Relaxed structures from a DFT study of these cases:
- RuO4 adsorbed on a full inhibitor layer of CF3COOH (bound by CF3COOH + OH* → C2O2F3* + H2O; 3.4 per nm²) on amorphous SiO2 with 4.1 OH per nm²
- the reaction O-H* + RuO4 → O-RuO3(OH)* at a full inhibitor layer of CF3COOH (bound by CF3COOH + OH* → C2O2F3* + H2O; 3.4 per nm²) on amorphous SiO2 with 4.1 OH per nm²
- RuO4 adsorbed on a full inhibitor layer of CF3COOH (bound by CF3COOH + OH* → C2O2F3* + H2O; 3.4 per nm²), less one molecule per cell, on amorphous SiO2 with 4.1 OH per nm²
- the reaction O-H* + RuO4 → O-RuO3(OH)* at a full inhibitor layer of CF3COOH (bound by CF3COOH + OH* → C2O2F3* + H2O; 3.4 per nm²), less one molecule per cell, on amorphous SiO2 with 4.1 OH per nm²

They can include metastable forms and reference structures, such as a clean host or a free molecule. Learned potentials proposed many of the starting structures, and made any amorphous part.

A slab (C10F15H7O69RuSi29), relaxed in r2SCAN+rVV10 with the first 34 atoms held:
131
Lattice="12.0481 0 0 -0.1842 12.0409 0 0 0 27.5" pbc="T T F"
H 6.495 8.504 6
H 1.397 2.37 6.221
H 5.891 4.253 6.189
H 11.44 11.547 6.235
O 0.269 11.591 6.618
O 0.771 2.226 6.933
O 8.161 3.645 7.092
H 10.633 4.226 7.212
Si 6.606 3.958 7.436
Si 6.571 8.685 7.449
Si 0.771 0.764 7.654
O 7.192 10.182 7.743
H 2.94 4.14 7.884
Si 9.444 3.98 8.027
O 5.941 2.668 8.148
O 7.549 7.546 8.092
O 5.076 8.57 8.086
O 2.237 0.405 8.21
O 6.488 5.182 8.481
O 9.145 0.083 8.704
O 11.695 0.874 8.784
O 9.067 5.368 8.81
O 3.884 10.753 8.875
O 9.703 2.679 8.951
Si 7.654 6.183 8.968
Si 7.948 10.878 9
Si 3.326 0.06 9.347
Si 10.2 1.178 9.301
Si 4.285 9.267 9.312
O 8.806 9.659 9.647
O 2.968 8.441 9.835
O 6.863 11.426 10.101
O 5.329 9.28 10.562
O 2.308 11.819 10.685
Si 3.001 4.304 9.328
O 3 5.898 9.473
O 4.472 1.164 9.66
Si 5.347 2.523 9.652
O 4.369 3.75 9.984
O 1.791 3.591 10.136
O 7.314 6.455 10.52
Si 2.841 7.028 10.588
O 6.543 2.654 10.746
O 10.333 1.106 10.91
Si 9.211 9.481 11.21
O 1.401 6.788 11.302
O 10.703 9.996 11.467
O 11.743 3.283 11.565
O 4.127 7.045 11.591
O 9.048 3.198 11.737
Si 1.317 3.323 11.666
O 9.012 7.973 11.735
Si 7.122 11.494 11.709
Si 10.457 2.387 11.91
Si 7.599 2.49 11.949
Si 4.976 8.401 11.931
Si 7.679 7.076 11.955
Si 2.002 0.299 12.131
O 7.894 0.903 12.068
O 8.213 10.39 12.089
O 1.973 1.931 12.207
O 0.307 11.836 12.304
O 6.416 7.941 12.527
O 1.728 4.584 12.621
Si 1.207 6.121 12.782
Si 11.407 10.639 12.772
O 5.912 11.239 12.761
O 4.02 9.259 12.909
O 8.048 5.919 13.015
O 2.757 11.603 13.221
O 10.693 1.88 13.428
O 7.072 2.919 13.422
O 11.737 6.084 13.41
O 0.195 9.41 13.398
O 1.929 7.259 13.701
O 10.296 11.306 13.774
Si 3.35 10.294 13.968
Si 10.164 0.723 14.404
Si 1.137 8.52 14.372
Si 5.858 11.429 14.381
Si 8.509 5.759 14.544
O 5.424 5.241 14.585
O 6.073 0.941 14.738
Si 7.286 1.994 14.732
O 8.641 1.1 14.784
O 9.05 4.255 14.787
Si 11.285 6.548 14.908
O 9.698 6.799 14.934
O 2.272 9.525 14.903
O 4.516 10.795 14.956
O 7.134 10.59 15.071
O 0.962 0.325 15.275
C 5.94 5.996 15.35
O 0.091 7.826 15.415
O 1.658 4.966 15.474
O 7.248 6.21 15.519
H 9.452 4.047 15.643
F 5.2 8.186 15.756
O 10.884 0.717 15.904
O 11.549 5.328 16.032
F 9.605 9.815 15.999
C 0.095 0.352 16.104
O 7.043 2.844 16.131
C 0.72 4.806 16.198
F 3.87 6.578 16.345
C 5.142 6.941 16.276
C 7.461 10.795 16.353
F 8.044 8.553 16.82
C 8.545 9.798 16.819
O 7.003 11.623 17.082
O 9.009 2.764 17.241
C 7.821 2.909 17.207
F 11.947 2.931 17.375
C 0.779 3.942 17.472
F 5.65 6.987 17.508
F 0.142 10.56 17.527
C 0.162 11.906 17.549
F 1.989 3.439 17.647
O 8.921 5.546 17.669
F 1.544 0.263 17.968
F 8.952 10.096 18.043
F 6.216 4.327 18.219
O 10.67 7.573 18.267
F 11.47 0.284 18.407
C 6.968 3.241 18.452
F 0.451 4.678 18.541
F 6.159 2.221 18.738
Ru 9.501 6.542 18.904
F 7.747 3.484 19.501
O 8.238 7.436 19.554
O 10.18 5.595 20.113

A slab (C10F15H7O69RuSi29), relaxed in r2SCAN+rVV10 with the first 34 atoms held:
131
Lattice="12.0481 0 0 -0.1842 12.0409 0 0 0 27.5" pbc="T T F"
H 6.495 8.504 6
H 1.397 2.37 6.221
H 5.891 4.253 6.189
H 11.44 11.547 6.235
O 0.269 11.591 6.618
O 0.771 2.226 6.933
O 8.161 3.645 7.092
H 10.633 4.226 7.212
Si 6.606 3.958 7.436
Si 6.571 8.685 7.449
Si 0.771 0.764 7.654
O 7.192 10.182 7.743
H 2.94 4.14 7.884
Si 9.444 3.98 8.027
O 5.941 2.668 8.148
O 7.549 7.546 8.092
O 5.076 8.57 8.086
O 2.237 0.405 8.21
O 6.488 5.182 8.481
O 9.145 0.083 8.704
O 11.695 0.874 8.784
O 9.067 5.368 8.81
O 3.884 10.753 8.875
O 9.703 2.679 8.951
Si 7.654 6.183 8.968
Si 7.948 10.878 9
Si 3.326 0.06 9.347
Si 10.2 1.178 9.301
Si 4.285 9.267 9.312
O 8.806 9.659 9.647
O 2.968 8.441 9.835
O 6.863 11.426 10.101
O 5.329 9.28 10.562
O 2.308 11.819 10.685
Si 2.998 4.301 9.331
O 2.994 5.895 9.466
O 4.471 1.165 9.658
Si 5.349 2.521 9.656
O 4.369 3.75 9.984
O 1.791 3.604 10.161
O 7.324 6.455 10.52
Si 2.848 7.026 10.58
O 6.529 2.646 10.773
O 10.32 1.093 10.907
Si 9.21 9.483 11.211
O 1.404 6.809 11.292
O 10.698 10.012 11.448
O 11.731 3.259 11.566
O 4.135 7.029 11.578
Si 1.301 3.313 11.682
O 9.026 7.973 11.738
Si 7.11 11.481 11.712
O 9.036 3.173 11.762
Si 10.447 2.359 11.922
Si 4.981 8.389 11.923
Si 7.589 2.465 11.975
Si 7.695 7.076 11.956
Si 2.005 0.297 12.134
O 7.895 0.883 12.082
O 8.202 10.378 12.091
O 1.983 1.933 12.22
O 0.301 11.857 12.283
O 6.42 7.927 12.512
O 1.669 4.588 12.65
Si 1.144 6.13 12.744
Si 11.442 10.625 12.744
O 5.89 11.252 12.757
O 4.006 9.228 12.898
O 8.062 5.908 13.004
O 2.756 11.582 13.216
O 11.656 6.146 13.317
O 0.3 9.398 13.266
O 10.713 1.817 13.419
O 7.059 2.861 13.466
O 1.88 7.169 13.763
O 10.351 11.236 13.808
Si 3.344 10.266 13.961
Si 1.122 8.508 14.344
Si 10.219 0.665 14.416
Si 5.866 11.38 14.389
Si 8.565 5.576 14.491
O 9.212 4.105 14.568
F 4.503 5.657 14.598
O 6.123 0.878 14.822
O 8.696 1.036 14.809
Si 7.34 1.923 14.765
Si 11.277 6.547 14.864
O 2.269 9.487 14.892
O 4.519 10.744 14.948
O 9.68 6.633 15.013
O 7.184 10.547 14.983
O 0.999 0.188 15.233
O -0.04 7.915 15.315
H 9.566 3.81 15.43
O 7.191 5.595 15.433
O 6.72 7.799 15.501
F 1.89 3.311 15.634
C 6.39 6.652 15.57
O 11.812 5.284 15.811
C 4.919 6.22 15.751
F 9.331 9.277 15.771
O 10.966 0.72 15.9
F 4.158 7.274 16.003
C 0.175 0.345 16.09
O 7.192 2.75 16.193
C 7.329 10.498 16.311
C 0.881 5.212 16.56
F 4.775 5.325 16.726
C 1.291 3.739 16.762
C 8.617 9.782 16.769
F 0.23 2.952 16.983
O 9.255 3.099 17.047
O 1.531 6.118 16.976
O 6.597 10.993 17.116
C 8.065 2.968 17.164
F 9.382 10.676 17.418
C 0.498 0.04 17.57
F 8.311 8.805 17.63
F 0.332 10.746 17.713
F 2.137 3.616 17.769
F 1.704 0.515 17.879
O 8.731 5.838 17.91
O 10.919 7.491 17.986
F 11.652 0.544 18.413
C 7.354 3.045 18.534
F 6.42 3.996 18.522
F 6.771 1.874 18.799
Ru 10.116 6.247 18.783
O 11.138 4.911 18.859
F 8.234 3.317 19.494
O 9.694 6.733 20.333

A slab (C10F15H7O65Si29), relaxed in r2SCAN+rVV10 with the first 34 atoms held:
126
Lattice="12.0481 0 0 -0.1842 12.0409 0 0 0 27.5" pbc="T T F"
H 6.495 8.504 6
H 1.397 2.37 6.221
H 5.891 4.253 6.189
H 11.44 11.547 6.235
O 0.269 11.591 6.618
O 0.771 2.226 6.933
O 8.161 3.645 7.092
H 10.633 4.226 7.212
Si 6.606 3.958 7.436
Si 6.571 8.685 7.449
Si 0.771 0.764 7.654
O 7.192 10.182 7.743
H 2.94 4.14 7.884
Si 9.444 3.98 8.027
O 5.941 2.668 8.148
O 7.549 7.546 8.092
O 5.076 8.57 8.086
O 2.237 0.405 8.21
O 6.488 5.182 8.481
O 9.145 0.083 8.704
O 11.695 0.874 8.784
O 9.067 5.368 8.81
O 3.884 10.753 8.875
O 9.703 2.679 8.951
Si 7.654 6.183 8.968
Si 7.948 10.878 9
Si 3.326 0.06 9.347
Si 10.2 1.178 9.301
Si 4.285 9.267 9.312
O 8.806 9.659 9.647
O 2.968 8.441 9.835
O 6.863 11.426 10.101
O 5.329 9.28 10.562
O 2.308 11.819 10.685
Si 3.003 4.302 9.329
O 2.997 5.896 9.474
O 4.47 1.165 9.659
Si 5.348 2.522 9.652
O 4.374 3.752 9.984
O 1.796 3.581 10.136
O 7.31 6.458 10.517
Si 2.842 7.027 10.587
O 6.547 2.642 10.743
O 10.337 1.108 10.91
Si 9.211 9.478 11.21
O 1.403 6.788 11.304
O 10.701 9.995 11.472
O 11.746 3.286 11.563
O 4.131 7.043 11.586
O 9.047 3.193 11.738
Si 1.32 3.319 11.666
O 9.013 7.97 11.731
Si 7.12 11.489 11.71
Si 10.461 2.388 11.911
Si 7.601 2.48 11.947
Si 4.975 8.4 11.93
Si 7.676 7.08 11.952
Si 2.003 0.294 12.135
O 7.902 0.894 12.077
O 8.21 10.384 12.088
O 1.971 1.925 12.208
O 0.311 11.825 12.31
O 6.417 7.948 12.526
O 1.739 4.581 12.617
Si 1.212 6.116 12.783
Si 11.404 10.634 12.779
O 5.908 11.241 12.76
O 4.015 9.254 12.906
O 8.037 5.922 13.011
O 2.76 11.598 13.223
O 10.705 1.879 13.426
O 7.06 2.903 13.417
O 11.744 6.069 13.409
O 0.182 9.403 13.414
O 1.929 7.256 13.703
O 10.295 11.312 13.779
Si 3.351 10.286 13.969
Si 10.178 0.731 14.411
Si 1.131 8.51 14.379
Si 5.868 11.409 14.384
O 5.443 5.307 14.481
Si 8.543 5.701 14.514
Si 7.291 1.989 14.731
O 9.142 4.212 14.672
O 6.099 0.918 14.761
O 8.664 1.129 14.817
Si 11.288 6.52 14.911
O 9.7 6.765 14.929
O 2.268 9.521 14.903
O 7.149 10.557 15.043
O 4.522 10.779 14.957
O 0.989 0.413 15.264
C 5.981 5.948 15.328
O 0.089 7.805 15.419
O 1.668 4.962 15.507
H 9.417 3.935 15.567
O 7.3 6.028 15.568
F 5.292 8.142 15.773
O 10.901 0.719 15.91
F 9.569 9.662 15.876
O 11.551 5.304 16.035
C 0.127 0.389 16.097
O 7.025 2.873 16.102
C 0.723 4.795 16.221
F 3.929 6.553 16.34
C 5.209 6.89 16.28
C 7.48 10.728 16.33
C 8.574 9.727 16.772
F 8.041 8.505 16.895
O 7.012 11.53 17.082
C 7.752 3.196 17.157
O 8.946 3.323 17.199
F 11.98 2.883 17.356
C 0.771 3.928 17.495
F 5.714 6.909 17.51
F 0.212 10.559 17.455
C 0.213 11.905 17.524
F 1.993 3.463 17.698
F 1.591 0.266 17.947
F 9.084 10.092 17.939
F 5.749 4.106 18.046
F 11.522 0.237 18.403
C 6.845 3.418 18.389
F 0.385 4.633 18.559
F 6.467 2.232 18.873
F 7.494 4.088 19.331

A slab (C10F15H7O65Si29), relaxed in r2SCAN+rVV10 with the first 34 atoms held:
126
Lattice="12.0481 0 0 -0.1842 12.0409 0 0 0 27.5" pbc="T T F"
H 6.495 8.504 6
H 1.397 2.37 6.221
H 5.891 4.253 6.189
H 11.44 11.547 6.235
O 0.269 11.591 6.618
O 0.771 2.226 6.933
O 8.161 3.645 7.092
H 10.633 4.226 7.212
Si 6.606 3.958 7.436
Si 6.571 8.685 7.449
Si 0.771 0.764 7.654
O 7.192 10.182 7.743
H 2.94 4.14 7.884
Si 9.444 3.98 8.027
O 5.941 2.668 8.148
O 7.549 7.546 8.092
O 5.076 8.57 8.086
O 2.237 0.405 8.21
O 6.488 5.182 8.481
O 9.145 0.083 8.704
O 11.695 0.874 8.784
O 9.067 5.368 8.81
O 3.884 10.753 8.875
O 9.703 2.679 8.951
Si 7.654 6.183 8.968
Si 7.948 10.878 9
Si 3.326 0.06 9.347
Si 10.2 1.178 9.301
Si 4.285 9.267 9.312
O 8.806 9.659 9.647
O 2.968 8.441 9.835
O 6.863 11.426 10.101
O 5.329 9.28 10.562
O 2.308 11.819 10.685
Si 2.999 4.306 9.333
O 2.99 5.901 9.473
O 4.47 1.166 9.657
Si 5.351 2.521 9.658
O 4.369 3.75 9.983
O 1.788 3.624 10.168
O 7.34 6.449 10.527
Si 2.846 7.029 10.589
O 6.528 2.637 10.777
O 10.336 1.102 10.907
Si 9.215 9.483 11.206
O 1.411 6.801 11.325
O 10.704 10.022 11.421
O 11.735 3.278 11.584
O 4.135 7.031 11.586
Si 1.307 3.324 11.689
O 9.04 7.974 11.738
Si 7.118 11.48 11.711
O 9.034 3.174 11.754
Si 10.45 2.369 11.923
Si 4.983 8.393 11.922
Si 7.592 2.456 11.98
Si 7.704 7.082 11.962
Si 2.018 0.31 12.134
O 7.916 0.877 12.073
O 8.206 10.373 12.089
O 1.997 1.945 12.211
O 0.315 11.868 12.28
O 6.425 7.937 12.499
O 1.695 4.584 12.677
Si 11.441 10.641 12.715
Si 1.176 6.127 12.786
O 5.899 11.255 12.756
O 4.002 9.231 12.893
O 8.069 5.943 13.04
O 0.297 9.408 13.238
O 2.78 11.604 13.211
O 10.715 1.831 13.42
O 11.704 6.09 13.415
O 7.055 2.838 13.468
O 1.891 7.203 13.784
O 10.354 11.254 13.772
Si 3.362 10.286 13.953
Si 1.122 8.55 14.333
Si 10.226 0.671 14.416
Si 5.897 11.362 14.392
O 9.177 4.072 14.544
Si 8.584 5.557 14.512
O 6.163 0.847 14.849
O 8.717 1.056 14.828
Si 7.347 1.933 14.796
Si 11.314 6.578 14.928
O 2.258 9.54 14.882
O 4.541 10.733 14.943
F 4.478 5.565 14.956
O 7.22 10.529 14.958
O 1.083 0.586 15.108
H 9.934 3.853 15.129
O 9.721 6.572 15.086
O 6.777 7.817 15.334
O -0.037 7.979 15.324
O 7.224 5.614 15.48
C 6.449 6.69 15.565
F 9.42 9.321 15.632
O 11.017 0.635 15.88
C 5.004 6.309 15.945
C 0.273 0.418 15.977
O 11.31 3.451 16.013
O 0.012 5.576 16.037
F 4.543 2.781 16.124
F 4.257 7.394 16.1
O 7.3 2.823 16.157
C 7.334 10.328 16.277
C 0.037 4.307 16.354
C 8.678 9.685 16.678
F 2.337 4.583 16.821
F 4.976 5.595 17.073
O 6.543 10.654 17.109
C 5.16 2.522 17.29
C 6.61 3.072 17.279
C 1.228 4.015 17.296
F 0.216 10.524 17.268
C 0.471 11.846 17.341
F 1.427 2.706 17.409
F 9.371 10.595 17.381
F 5.176 1.199 17.477
F 8.482 8.623 17.457
F 1.764 12.009 17.585
O 7.068 3.667 18.198
F 11.997 0.316 18.345
F 4.461 3.079 18.269
F 0.966 4.522 18.503

A slab (C10F15H7O69RuSi29), relaxed in r2SCAN+rVV10 with the first 34 atoms held:
131
Lattice="12.0481 0 0 -0.1842 12.0409 0 0 0 27.5" pbc="T T F"
H 6.495 8.504 6
H 1.397 2.37 6.221
H 5.891 4.253 6.189
H 11.44 11.547 6.235
O 0.269 11.591 6.618
O 0.771 2.226 6.933
O 8.161 3.645 7.092
H 10.633 4.226 7.212
Si 6.606 3.958 7.436
Si 6.571 8.685 7.449
Si 0.771 0.764 7.654
O 7.192 10.182 7.743
H 2.94 4.14 7.884
Si 9.444 3.98 8.027
O 5.941 2.668 8.148
O 7.549 7.546 8.092
O 5.076 8.57 8.086
O 2.237 0.405 8.21
O 6.488 5.182 8.481
O 9.145 0.083 8.704
O 11.695 0.874 8.784
O 9.067 5.368 8.81
O 3.884 10.753 8.875
O 9.703 2.679 8.951
Si 7.654 6.183 8.968
Si 7.948 10.878 9
Si 3.326 0.06 9.347
Si 10.2 1.178 9.301
Si 4.285 9.267 9.312
O 8.806 9.659 9.647
O 2.968 8.441 9.835
O 6.863 11.426 10.101
O 5.329 9.28 10.562
O 2.308 11.819 10.685
Si 2.994 4.295 9.327
O 3.001 5.891 9.445
O 4.475 1.163 9.659
Si 5.35 2.523 9.66
O 4.365 3.747 9.985
O 1.784 3.593 10.148
O 7.327 6.429 10.536
Si 2.844 7.018 10.559
O 6.52 2.657 10.792
O 10.314 1.095 10.909
O 1.39 6.794 11.247
Si 9.216 9.473 11.21
O 10.707 9.991 11.466
O 11.741 3.257 11.584
O 4.13 7.022 11.56
O 9.035 3.189 11.728
Si 1.315 3.315 11.681
O 8.994 7.968 11.739
Si 7.118 11.472 11.707
Si 10.441 2.372 11.911
Si 4.952 8.395 11.915
Si 7.592 2.484 11.987
Si 7.657 7.076 11.974
Si 2.001 0.298 12.135
O 7.844 0.889 12.116
O 8.242 10.405 12.086
O 1.99 1.932 12.213
O 0.296 11.855 12.293
O 6.392 7.959 12.517
O 1.732 4.601 12.611
Si 1.177 6.131 12.716
O 5.905 11.127 12.723
Si 11.413 10.643 12.768
O 3.952 9.231 12.863
O 7.95 5.976 13.129
O 2.756 11.595 13.221
O 11.715 6.095 13.334
O 0.236 9.417 13.347
O 10.613 1.859 13.426
O 7.156 2.921 13.498
O 1.898 7.226 13.679
O 10.313 11.283 13.806
Si 3.335 10.269 13.951
Si 1.139 8.517 14.344
Si 5.874 11.307 14.344
Si 10.169 0.701 14.437
F 4.279 6.513 14.455
O 6.079 0.834 14.632
Si 8.344 6.16 14.693
Si 7.254 1.907 14.762
Si 11.264 6.595 14.821
O 9.728 7.001 14.765
O 8.658 1.088 14.885
F 5.817 5.073 14.929
O 2.271 9.502 14.898
O 4.53 10.699 14.93
O 0.261 3.499 15.033
O 7.178 10.522 15.032
O 0.988 0.246 15.195
C 5.125 6.117 15.413
O 7.298 7.232 15.406
O 0.085 7.846 15.374
O 8.55 4.819 15.539
F 4.321 2.761 15.819
C 6.032 7.311 15.786
O 10.957 0.752 15.902
C 0.152 4.259 15.948
O 11.554 5.42 15.952
F 9.41 9.539 16.007
C 0.166 0.341 16.06
H 9.586 3.399 16.09
O 6.971 2.678 16.17
O 5.563 8.256 16.345
C 7.339 10.7 16.353
F 4.419 5.708 16.46
C 8.56 9.961 16.946
F 4.354 0.951 17.014
C 4.694 2.237 16.996
O 6.661 11.402 17.045
O 9.691 3.353 17.059
C 6.217 2.409 17.253
C 0.824 4.024 17.319
F 1.935 4.772 17.364
F 1.164 2.745 17.455
F 0.014 10.583 17.532
C 0.267 11.907 17.503
Ru 8.693 4.847 17.646
O 7.044 5.163 17.601
O 9.493 6.314 17.574
F 8.163 8.913 17.669
F 1.727 0.053 17.812
F 9.209 10.804 17.751
F 4.031 2.868 17.962
F 0.043 4.375 18.341
F 11.732 0.463 18.408
O 6.657 2.411 18.358
O 8.979 4.261 19.189

A slab (C8F12H8O68RuSi29), relaxed in r2SCAN+rVV10 with the first 34 atoms held:
126
Lattice="12.0481 0 0 -0.1842 12.0409 0 0 0 27.5" pbc="T T F"
H 6.495 8.504 6
H 1.397 2.37 6.221
H 5.891 4.253 6.189
H 11.44 11.547 6.235
O 0.269 11.591 6.618
O 0.771 2.226 6.933
O 8.161 3.645 7.092
H 10.633 4.226 7.212
Si 6.606 3.958 7.436
Si 6.571 8.685 7.449
Si 0.771 0.764 7.654
O 7.192 10.182 7.743
H 2.94 4.14 7.884
Si 9.444 3.98 8.027
O 5.941 2.668 8.148
O 7.549 7.546 8.092
O 5.076 8.57 8.086
O 2.237 0.405 8.21
O 6.488 5.182 8.481
O 9.145 0.083 8.704
O 11.695 0.874 8.784
O 9.067 5.368 8.81
O 3.884 10.753 8.875
O 9.703 2.679 8.951
Si 7.654 6.183 8.968
Si 7.948 10.878 9
Si 3.326 0.06 9.347
Si 10.2 1.178 9.301
Si 4.285 9.267 9.312
O 8.806 9.659 9.647
O 2.968 8.441 9.835
O 6.863 11.426 10.101
O 5.329 9.28 10.562
O 2.308 11.819 10.685
Si 3.007 4.293 9.329
O 3.006 5.89 9.457
O 4.472 1.163 9.657
Si 5.355 2.516 9.655
O 4.377 3.746 9.99
O 1.797 3.58 10.142
O 7.328 6.442 10.525
Si 2.844 7.019 10.569
O 6.552 2.632 10.753
O 10.343 1.105 10.909
Si 9.192 9.489 11.219
O 1.404 6.767 11.28
O 10.677 10.015 11.495
O 11.75 3.276 11.592
O 4.129 7.028 11.575
Si 1.326 3.306 11.672
O 9.019 7.973 11.736
Si 7.09 11.494 11.715
O 9.053 3.178 11.77
Si 10.466 2.366 11.932
Si 4.973 8.389 11.916
Si 7.603 2.465 11.964
Si 7.688 7.081 11.955
Si 2.01 0.28 12.143
O 7.92 0.884 12.089
O 8.161 10.365 12.091
O 1.974 1.913 12.215
O 0.321 11.804 12.34
O 6.41 7.925 12.503
O 1.764 4.569 12.62
O 5.839 11.319 12.723
Si 1.234 6.105 12.762
Si 11.4 10.621 12.806
O 4.019 9.235 12.898
O 8.055 5.934 13.033
O 2.78 11.596 13.227
O 10.724 1.82 13.43
O 7.038 2.894 13.431
O 11.777 6.044 13.413
O 0.182 9.373 13.411
O 1.956 7.248 13.673
O 10.301 11.27 13.836
Si 3.386 10.286 13.964
Si 10.17 0.701 14.44
Si 1.164 8.501 14.36
Si 5.923 11.393 14.38
Si 8.624 5.672 14.503
O 9.199 4.18 14.624
O 6.106 0.904 14.816
O 8.689 1.187 14.85
Si 7.287 1.979 14.75
Si 11.366 6.481 14.927
O 2.29 9.517 14.888
O 4.568 10.74 14.948
O 9.774 6.72 14.978
H 7.284 9.748 15.033
O 7.248 10.715 14.968
O 7.215 8.024 15.177
O 1.001 0.374 15.296
O 0.153 7.778 15.422
H 9.435 3.88 15.528
O 1.798 5.012 15.587
O 7.335 5.833 15.587
C 6.798 7.033 15.718
F 4.49 6.684 15.755
O 10.915 0.715 15.934
O 11.649 5.257 16.03
C 0.134 0.379 16.123
O 7.04 2.872 16.13
C 0.83 4.793 16.254
O 9.68 9.473 16.438
C 5.506 7.038 16.558
F 5.271 8.257 17.028
C 7.793 3.224 17.148
O 8.982 3.423 17.143
F -0.004 2.887 17.372
C 0.855 3.913 17.52
F 0.241 10.584 17.543
F 5.568 6.179 17.572
C 0.224 11.937 17.566
F 2.067 3.423 17.728
Ru 9.621 8.638 17.898
F 1.596 0.318 17.981
O 10.956 7.623 18.022
O 8.217 7.703 17.954
F 5.683 3.444 18.262
F 11.527 0.279 18.434
C 6.991 3.348 18.466
F 0.478 4.62 18.586
F 7.228 2.248 19.196
F 7.406 4.411 19.152
O 9.619 9.733 19.171

A slab (C8F12H8O68RuSi29), relaxed in r2SCAN+rVV10 with the first 34 atoms held:
126
Lattice="12.0481 0 0 -0.1842 12.0409 0 0 0 27.5" pbc="T T F"
H 6.495 8.504 6
H 1.397 2.37 6.221
H 5.891 4.253 6.189
H 11.44 11.547 6.235
O 0.269 11.591 6.618
O 0.771 2.226 6.933
O 8.161 3.645 7.092
H 10.633 4.226 7.212
Si 6.606 3.958 7.436
Si 6.571 8.685 7.449
Si 0.771 0.764 7.654
O 7.192 10.182 7.743
H 2.94 4.14 7.884
Si 9.444 3.98 8.027
O 5.941 2.668 8.148
O 7.549 7.546 8.092
O 5.076 8.57 8.086
O 2.237 0.405 8.21
O 6.488 5.182 8.481
O 9.145 0.083 8.704
O 11.695 0.874 8.784
O 9.067 5.368 8.81
O 3.884 10.753 8.875
O 9.703 2.679 8.951
Si 7.654 6.183 8.968
Si 7.948 10.878 9
Si 3.326 0.06 9.347
Si 10.2 1.178 9.301
Si 4.285 9.267 9.312
O 8.806 9.659 9.647
O 2.968 8.441 9.835
O 6.863 11.426 10.101
O 5.329 9.28 10.562
O 2.308 11.819 10.685
Si 3.005 4.297 9.33
O 2.999 5.893 9.465
O 4.471 1.165 9.658
Si 5.354 2.519 9.657
O 4.377 3.749 9.987
O 1.798 3.585 10.146
O 7.323 6.445 10.525
Si 2.843 7.022 10.579
O 6.544 2.638 10.765
O 10.342 1.105 10.907
Si 9.195 9.483 11.217
O 1.408 6.777 11.301
O 10.682 10.005 11.483
O 11.744 3.286 11.579
O 4.132 7.032 11.579
Si 1.319 3.312 11.673
O 9.015 7.969 11.739
Si 7.095 11.489 11.713
O 9.049 3.176 11.774
Si 10.467 2.37 11.926
Si 4.97 8.397 11.919
Si 7.602 2.46 11.971
Si 7.678 7.083 11.956
Si 2.01 0.285 12.14
O 7.919 0.88 12.077
O 8.173 10.366 12.091
O 1.967 1.918 12.215
O 0.323 11.803 12.321
O 6.41 7.942 12.506
O 1.748 4.571 12.631
O 5.852 11.304 12.731
Si 1.227 6.109 12.781
Si 11.421 10.607 12.786
O 4.008 9.243 12.893
O 8.017 5.935 13.042
O 2.78 11.604 13.226
O 10.749 1.815 13.416
O 11.766 6.065 13.423
O 0.215 9.358 13.365
O 7.051 2.865 13.451
O 1.959 7.237 13.703
O 10.337 11.249 13.836
Si 3.375 10.29 13.964
Si 10.213 0.687 14.423
Si 1.164 8.504 14.363
Si 5.924 11.36 14.386
Si 8.625 5.665 14.497
O 9.266 4.198 14.583
O 6.142 0.861 14.845
O 8.714 1.123 14.806
Si 7.322 1.935 14.758
Si 11.327 6.528 14.924
O 9.735 6.766 14.942
O 2.282 9.524 14.892
H 7.2 9.645 15.001
O 7.223 10.614 14.974
O 4.557 10.737 14.95
O 1.026 0.303 15.282
O 6.934 7.904 15.313
O 0.12 7.82 15.419
H 9.495 3.859 15.476
O 1.744 5.048 15.613
O 7.356 5.726 15.605
C 6.649 6.829 15.767
O 10.958 0.743 15.914
C 0.165 0.369 16.113
O 7.142 2.827 16.143
O 11.598 5.326 16.059
F 4.418 7.434 16.203
C 0.776 4.855 16.289
F 4.943 5.363 16.565
C 5.381 6.618 16.628
O 9.503 10.251 16.816
C 7.966 3.064 17.141
O 9.153 3.259 17.067
F 0.037 2.896 17.368
O 7.981 0.274 17.547
C 0.799 3.988 17.564
F 0.378 10.639 17.585
C 0.256 11.976 17.571
F 2.033 3.601 17.845
O 6.994 9.679 17.81
F 5.663 6.913 17.902
Ru 8.298 10.738 17.887
F 1.578 0.466 18.008
F 11.505 0.272 18.409
F 6.104 2.479 18.523
C 7.233 3.178 18.496
F 0.302 4.66 18.604
F 6.937 4.474 18.699
O 8.919 10.699 19.446
F 8.025 2.768 19.48
